Relaxed crystal structures

BaBeSi (P-6m2), relaxed in r2SCAN:
{"group": "P-6m2", "cell": {"a": 4.12, "c": 4.942}, "sites": [["Ba", "1a", 0, 0, 0], ["Be", "1d", "1/3", "2/3", 0.5], ["Si", "1f", "2/3", "1/3", 0.5]]}

LiYSi (P-6m2), relaxed in r2SCAN:
{"group": "P-6m2", "cell": {"a": 4.373, "c": 3.569}, "sites": [["Y", "1a", 0, 0, 0], ["Li", "1d", "1/3", "2/3", 0.5], ["Si", "1f", "2/3", "1/3", 0.5]]}

CaBeSi (P4/nmm), relaxed in r2SCAN:
{"group": "P4/nmm", "origin": 2, "cell": {"a": 4.024, "c": 6.709}, "sites": [["Be", "2a", 0.75, 0.25, 0], ["Si", "2c", 0.25, 0.25, 0.1943], ["Ca", "2c", 0.25, 0.25, 0.683]]}

Li2ZnSi3 (P3m1), relaxed in r2SCAN:
{"group": "P3m1", "cell": {"a": 4.04, "c": 6.549}, "sites": [["Zn", "1b", "1/3", "2/3", 0], ["Si", "1c", "2/3", "1/3", 0.1008], ["Si", "1c", "2/3", "1/3", 0.4759], ["Si", "1b", "1/3", "2/3", 0.6082], ["Li", "1a", 0, 0, 0.2608], ["Li", "1a", 0, 0, 0.8407]]}

MgBeSi (P-6m2), relaxed in PBEsol:
{"group": "P-6m2", "cell": {"a": 3.811, "c": 3.633}, "sites": [["Mg", "1a", 0, 0, 0], ["Be", "1d", "1/3", "2/3", 0.5], ["Si", "1f", "2/3", "1/3", 0.5]]}

CaMgZn2Si2 (P-6m2), relaxed in r2SCAN:
{"group": "P-6m2", "cell": {"a": 4.146, "c": 7.494}, "sites": [["Ca", "1a", 0, 0, 0], ["Mg", "1b", 0, 0, 0.5], ["Zn", "2h", "1/3", "2/3", 0.2972], ["Si", "2i", "2/3", "1/3", 0.2437]]}

LiAlSi (P-6m2), relaxed in r2SCAN:
{"group": "P-6m2", "cell": {"a": 4.339, "c": 2.95}, "sites": [["Li", "1a", 0, 0, 0], ["Al", "1d", "1/3", "2/3", 0.5], ["Si", "1f", "2/3", "1/3", 0.5]]}

YbZnSi (P-6m2), relaxed in r2SCAN:
{"group": "P-6m2", "cell": {"a": 4.094, "c": 4.122}, "sites": [["Yb", "1a", 0, 0, 0], ["Zn", "1d", "1/3", "2/3", 0.5], ["Si", "1f", "2/3", "1/3", 0.5]]}

CaZnSi (I41md), relaxed in r2SCAN:
{"group": "I4_1md", "cell": {"a": 4.189, "c": 14.429}, "sites": [["Ca", "4a", 0, 0, 0], ["Zn", "4a", 0, 0, 0.5839], ["Si", "4a", 0, 0, 0.4158]]}
